Relaxed structures: P21/m HfTe3(001) on Fm-3m TiC(100)

3 cells of HfTe3(001) on 8 of TiC(100), with [100] along [011]; the film is strained by +3.8% and +3.7% in the plane and −1.7% along its normal. The learned potential PET-MAD placed the film on the substrate, for up to three pairs of terminations. DFT then relaxed up to 6 Å on each side of the interface, with the rest of the substrate held and the rest of the film rigid, and the same atoms of each slab alone.

The interface (48 C, 12 Hf, 36 Te and 48 Ti atoms), relaxed in r2SCAN+rVV10:
144
Lattice="6.1178 0 0 0 12.2356 0 0 0 43.2" pbc="T T F"
C 3.058 0 6.535
C 6.117 0 6.535
C 3.058 3.059 6.535
C 6.117 3.059 6.535
C 3.058 6.118 6.535
C 6.117 6.118 6.535
C 3.058 9.177 6.535
C 6.117 9.177 6.535
Ti 1.528 1.53 6.636
Ti 4.587 1.53 6.636
Ti 1.528 4.589 6.636
Ti 4.587 4.589 6.636
Ti 1.528 7.648 6.636
Ti 4.587 7.648 6.636
Ti 1.528 10.707 6.636
Ti 4.587 10.707 6.636
Ti 3.058 0.002 8.725
Ti 6.117 0.002 8.725
C 1.528 1.529 8.709
C 4.587 1.529 8.709
Ti 3.058 3.061 8.725
Ti 6.117 3.061 8.725
C 1.528 4.588 8.709
C 4.587 4.588 8.709
Ti 3.058 6.12 8.725
Ti 6.117 6.12 8.725
C 1.528 7.647 8.709
C 4.587 7.647 8.709
Ti 3.058 9.178 8.725
Ti 6.117 9.178 8.725
C 1.528 10.706 8.709
C 4.587 10.706 8.709
C 0 -0.001 10.862
C 3.059 -0.001 10.862
Ti 1.528 1.532 10.87
Ti 4.587 1.532 10.87
C 0 3.058 10.862
C 3.059 3.058 10.862
Ti 1.528 4.591 10.87
Ti 4.587 4.591 10.87
C 0 6.117 10.862
C 3.059 6.117 10.862
Ti 1.528 7.649 10.87
Ti 4.587 7.649 10.87
C 0 9.176 10.862
C 3.059 9.176 10.862
Ti 1.528 10.708 10.87
Ti 4.587 10.708 10.87
Ti 3.058 0.007 13.026
Ti 6.117 0.007 13.026
C 1.529 1.534 13.04
C 4.587 1.533 13.038
Ti 3.058 3.06 13.032
Ti 6.117 3.06 13.031
C 1.529 4.586 13.04
C 4.587 4.586 13.039
Ti 3.058 6.113 13.026
Ti 6.117 6.113 13.026
C 1.529 7.645 13.027
C 4.588 7.644 13.027
Ti 0 9.177 13.02
Ti 3.058 9.177 13.02
C 1.529 10.71 13.027
C 4.588 10.71 13.027
C 0 0.003 15.197
C 3.057 0.003 15.198
Ti 1.528 1.534 15.191
Ti 4.587 1.534 15.189
C 0 3.06 15.213
C 3.057 3.06 15.214
Ti 1.528 4.585 15.191
Ti 4.587 4.585 15.19
C 0 6.116 15.198
C 3.057 6.116 15.198
Ti 1.528 7.641 15.161
Ti 4.587 7.641 15.159
C 0 9.177 15.176
C 3.057 9.177 15.176
Ti 1.528 10.713 15.16
Ti 4.587 10.713 15.158
Ti 3.058 9.178 17.247
Ti 6.117 9.178 17.248
Ti 3.059 3.059 17.335
Ti 6.115 3.059 17.335
Ti 3.059 6.136 17.305
Ti 6.115 6.136 17.305
C 1.528 7.666 17.326
C 4.587 7.666 17.317
C 1.528 10.69 17.324
C 4.587 10.69 17.315
Ti 3.059 12.218 17.303
Ti 6.115 12.218 17.303
C 1.528 1.515 17.39
C 4.587 1.514 17.375
C 1.528 4.604 17.391
C 4.587 4.605 17.376
Te 3.134 3.043 20.401
Te 6.032 3.047 20.392
Te 3.113 7.064 20.38
Te 6.057 7.066 20.37
Te 3.112 11.254 20.379
Te 6.058 11.26 20.37
Hf 4.592 9.163 21.944
Hf 4.589 0.998 22.005
Hf 4.59 5.089 22.006
Te 1.507 1.004 23.12
Te 1.507 5.083 23.121
Te 1.507 9.162 23.088
Te 4.581 3.044 24.116
Te 4.582 7.146 24.099
Te 4.58 11.18 24.1
Hf 1.497 3.041 25.214
Hf 1.497 7.119 25.214
Hf 1.497 11.198 25.214
Te 2.908 0.946 26.832
Te 2.908 5.024 26.832
Te 2.908 9.103 26.832
Te 0.145 1.069 26.915
Te 0.145 5.148 26.915
Te 0.145 9.226 26.915
Te 4.483 3.001 30.199
Te 4.483 7.08 30.199
Te 4.483 11.158 30.199
Te 1.726 3.086 30.307
Te 1.726 7.165 30.307
Te 1.726 11.243 30.307
Hf 3.141 1.003 31.912
Hf 3.141 5.081 31.912
Hf 3.141 9.16 31.912
Te 0.049 1.007 32.984
Te 0.049 5.085 32.984
Te 0.049 9.164 32.984
Te 3.13 3.041 34.038
Te 3.13 7.12 34.038
Te 3.13 11.198 34.038
Hf 0.034 3.042 35.107
Hf 0.034 7.12 35.107
Hf 0.034 11.199 35.107
Te 1.429 0.991 36.749
Te 1.429 5.07 36.749
Te 1.429 9.148 36.749
Te 4.795 1.021 36.796
Te 4.795 5.099 36.796
Te 4.795 9.178 36.796

The strained slab of P21/m HfTe3(001) alone (12 Hf and 36 Te atoms), relaxed in r2SCAN+rVV10:
48
Lattice="6.1178 0 0 0 12.2356 0 0 0 30.24" pbc="T T F"
Te 3.187 3.043 6.907
Te 5.933 3.047 6.886
Te 3.187 7.121 6.907
Te 5.933 7.125 6.885
Te 3.187 11.2 6.907
Te 5.933 11.204 6.885
Hf 4.569 1.005 8.571
Hf 4.569 5.084 8.571
Hf 4.569 9.162 8.571
Te 1.492 1.004 9.646
Te 1.492 5.083 9.646
Te 1.492 9.161 9.646
Te 4.561 3.045 10.685
Te 4.561 7.124 10.685
Te 4.561 11.202 10.684
Hf 1.478 3.04 11.764
Hf 1.478 7.119 11.764
Hf 1.478 11.197 11.764
Te 2.889 0.946 13.382
Te 2.889 5.024 13.382
Te 2.889 9.103 13.382
Te 0.125 1.069 13.465
Te 0.125 5.147 13.465
Te 0.125 9.226 13.465
Te 4.463 3.001 16.75
Te 4.463 7.079 16.75
Te 4.463 11.158 16.75
Te 1.707 3.086 16.857
Te 1.707 7.165 16.857
Te 1.707 11.243 16.857
Hf 3.122 1.002 18.462
Hf 3.122 5.081 18.462
Hf 3.122 9.159 18.462
Te 0.029 1.007 19.535
Te 0.029 5.085 19.535
Te 0.029 9.164 19.535
Te 3.111 3.041 20.588
Te 3.111 7.119 20.588
Te 3.111 11.198 20.588
Hf 0.015 3.042 21.657
Hf 0.015 7.12 21.657
Hf 0.015 11.199 21.657
Te 1.41 0.991 23.299
Te 4.776 1.02 23.347
Te 1.41 5.07 23.299
Te 4.776 5.099 23.347
Te 1.41 9.148 23.299
Te 4.776 9.178 23.347
